Relaxed structures: V3Mo3Sb2

In V3Mo3Sb2, every V atom was replaced by Ti or Ta. Each began in the structure of V3Mo3Sb2, and the atoms and the lattice relaxed within its symmetry.

V3Mo3Sb2 (R32), relaxed in rVV10 (VASP):
{"group": "R32", "cell": {"a": 7.156, "c": 8.737}, "sites": [["Mo", "9e", 0, 0.7529, 0.5], ["Sb", "6c", 0, 0, 0.2415], ["V", "9d", 0, 0.2541, 0]]}

V3Mo3Sb2 (R32), relaxed in TM (VASP):
{"group": "R32", "cell": {"a": 7.052, "c": 8.617}, "sites": [["Mo", "9e", 0, 0.7521, 0.5], ["Sb", "6c", 0, 0, 0.2431], ["V", "9d", 0, 0.2528, 0]]}

V3Mo3Sb2 (R32), relaxed in r2SCAN+SOC (our DFT code):
{"group": "R32", "cell": {"a": 7.066, "c": 8.635}, "sites": [["Mo", "9e", 0, 0.7525, 0.5], ["Sb", "6c", 0, 0, 0.2425], ["V", "9d", 0, 0.2534, 0]]}

Ti3Mo3Sb2 (R32), relaxed in PBEsol (our DFT code):
{"group": "R32", "cell": {"a": 7.176, "c": 8.769}, "sites": [["Mo", "9e", 0, 0.7538, 0.5], ["Sb", "6c", 0, 0, 0.2421], ["Ti", "9d", 0, 0.2572, 0]]}

Ti3Mo3Sb2 (R32), relaxed in rVV10 (VASP):
{"group": "R32", "cell": {"a": 7.311, "c": 8.928}, "sites": [["Mo", "9e", 0, 0.754, 0.5], ["Sb", "6c", 0, 0, 0.2408], ["Ti", "9d", 0, 0.258, 0]]}

Ti3Mo3Sb2 (R32), relaxed in r2SCAN+SOC (our DFT code):
{"group": "R32", "cell": {"a": 7.228, "c": 8.838}, "sites": [["Mo", "9e", 0, 0.7534, 0.5], ["Sb", "6c", 0, 0, 0.2419], ["Ti", "9d", 0, 0.2571, 0]]}

Ti3Mo3Sb2 (R32), relaxed in HSE06 (our DFT code):
{"group": "R32", "cell": {"a": 7.192, "c": 8.796}, "sites": [["Mo", "9e", 0, 0.7529, 0.5], ["Sb", "6c", 0, 0, 0.2417], ["Ti", "9d", 0, 0.2564, 0]]}

Ti3Mo3Sb2 (R32), relaxed in HISS (our DFT code):
{"group": "R32", "cell": {"a": 7.167, "c": 8.774}, "sites": [["Mo", "9e", 0, 0.7522, 0.5], ["Sb", "6c", 0, 0, 0.242], ["Ti", "9d", 0, 0.2555, 0]]}

Ta3Mo3Sb2 (R32), relaxed in PBEsol (our DFT code):
{"group": "R32", "cell": {"a": 7.266, "c": 8.924}, "sites": [["Mo", "9e", 0, 0.7472, 0.5], ["Sb", "6c", 0, 0, 0.2553], ["Ta", "9d", 0, 0.2469, 0]]}

Ta3Mo3Sb2 (R32), relaxed in rVV10 (VASP):
{"group": "R32", "cell": {"a": 7.408, "c": 9.101}, "sites": [["Mo", "9e", 0, 0.7468, 0.5], ["Sb", "6c", 0, 0, 0.2557], ["Ta", "9d", 0, 0.2463, 0]]}

Ta3Mo3Sb2 (R32), relaxed in TM (VASP):
{"group": "R32", "cell": {"a": 7.285, "c": 8.949}, "sites": [["Mo", "9e", 0, 0.7473, 0.5], ["Sb", "6c", 0, 0, 0.255], ["Ta", "9d", 0, 0.2469, 0]]}

Ta3Mo3Sb2 (R32), relaxed in r2SCAN+SOC (our DFT code):
{"group": "R32", "cell": {"a": 7.304, "c": 8.978}, "sites": [["Mo", "9e", 0, 0.7468, 0.5], ["Sb", "6c", 0, 0, 0.2554], ["Ta", "9d", 0, 0.2463, 0]]}

Ta3Mo3Sb2 (R32), relaxed in HSE06 (our DFT code):
{"group": "R32", "cell": {"a": 7.276, "c": 8.954}, "sites": [["Mo", "9e", 0, 0.7465, 0.5], ["Sb", "6c", 0, 0, 0.2565], ["Ta", "9d", 0, 0.2456, 0]]}

Ta3Mo3Sb2 (R32), relaxed in HISS (our DFT code):
{"group": "R32", "cell": {"a": 7.251, "c": 8.929}, "sites": [["Mo", "9e", 0, 0.7464, 0.5], ["Sb", "6c", 0, 0, 0.2566], ["Ta", "9d", 0, 0.2453, 0]]}

Ta3Mo3Sb2 (R32), held on the lattice of V3Mo3Sb2, relaxed in r2SCAN (our DFT code):
{"group": "R32", "cell": {"a": 7.066, "c": 8.635}, "sites": [["Mo", "9e", 0, 0.7479, 0.5], ["Sb", "6c", 0, 0, 0.2543], ["Ta", "9d", 0, 0.248, 0]]}

Ta3Mo3Sb2 (R32), held on the lattice of V3Mo3Sb2, relaxed in PBEsol (our DFT code):
{"group": "R32", "cell": {"a": 7.023, "c": 8.58}, "sites": [["Mo", "9e", 0, 0.748, 0.5], ["Sb", "6c", 0, 0, 0.2542], ["Ta", "9d", 0, 0.2483, 0]]}

Ta3Mo3Sb2 (R32), held on the lattice of V3Mo3Sb2, relaxed in rVV10 (VASP):
{"group": "R32", "cell": {"a": 7.156, "c": 8.737}, "sites": [["Mo", "9e", 0, 0.7478, 0.5], ["Sb", "6c", 0, 0, 0.2546], ["Ta", "9d", 0, 0.2479, 0]]}

Ta3Mo3Sb2 (R32), held on the lattice of V3Mo3Sb2, relaxed in r2SCAN+SOC (our DFT code):
{"group": "R32", "cell": {"a": 7.066, "c": 8.635}, "sites": [["Mo", "9e", 0, 0.7478, 0.5], ["Sb", "6c", 0, 0, 0.2543], ["Ta", "9d", 0, 0.2479, 0]]}

Ta3Mo3Sb2 (R32), held on the lattice of V3Mo3Sb2, relaxed in HSE06 (our DFT code):
{"group": "R32", "cell": {"a": 7.023, "c": 8.587}, "sites": [["Mo", "9e", 0, 0.7475, 0.5], ["Sb", "6c", 0, 0, 0.2551], ["Ta", "9d", 0, 0.2474, 0]]}

Ta3Mo3Sb2 (R32), held on the lattice of V3Mo3Sb2, relaxed in HISS (our DFT code):
{"group": "R32", "cell": {"a": 7.001, "c": 8.55}, "sites": [["Mo", "9e", 0, 0.7474, 0.5], ["Sb", "6c", 0, 0, 0.2552], ["Ta", "9d", 0, 0.2473, 0]]}
